Relaxed surfaces of AgHgI2 (P-1)

Miller indices refer to the conventional cell with roughly a = 4.6 Å, b = 8.2 Å, c = 8.7 Å, alpha = 87.8°, beta = 76.0°, gamma = 75.6°. A slab's termination, or an adsorbate's site, needn't be the most stable one. Unless it was free, the lattice is the bulk crystal's, which may come from another functional.

A (010) slab (4 Ag, 4 Hg and 8 I atoms), relaxed in r2SCAN+rVV10:
16
Lattice="4.5166 0 0 -2.2185 8.183 0 0 0 27.0641" pbc="T T F"
I 1.057 2.995 7.162
I 1.223 7.265 8.198
Ag 1.186 0.697 8.909
Hg 2.706 4.103 9.006
Ag 3.461 0.458 10.74
Hg -0.328 5.199 10.824
I 1.211 2.023 11.504
I 1.354 6.414 12.569
I 3.347 3.483 14.495
I -1.027 7.874 15.56
Hg 0.512 4.698 16.24
Ag 3.457 1.256 16.324
Hg 1.995 5.794 18.058
Ag 1.216 1.017 18.155
I 3.477 2.632 18.866
I -0.873 6.902 19.902

A (011) slab (6 Ag, 6 Hg and 12 I atoms), relaxed in r2SCAN+rVV10 with the first 8 atoms held:
24
Lattice="4.5166 0 0 0.0877 11.4067 0 0 0 29.2103" pbc="T T F"
I 1.04 4.064 12.446
Hg 2.725 6.106 13.042
Hg 4.202 8.119 13.73
I 1.37 10.161 14.326
Ag 1.176 3.458 15.253
I 3.424 1.781 15.691
I 1.204 6.164 16.327
Ag 3.452 4.487 16.764
I 3.403 10.419 7.184
Hg 0.46 0.975 8.086
Hg 1.861 3.081 8.657
I 3.643 5.062 8.862
Ag 3.486 9.75 9.986
I 1.225 8.061 10.434
I 3.421 1.026 11.184
Ag 1.242 10.733 11.513
I 3.346 9.214 17.636
Hg 0.494 11.274 18.306
Hg 1.912 1.878 18.954
I 3.588 3.906 19.598
Ag 3.369 8.153 20.206
Ag 1.114 9.719 21.165
I 1.11 6.935 21.315
I 3.368 11.318 21.517
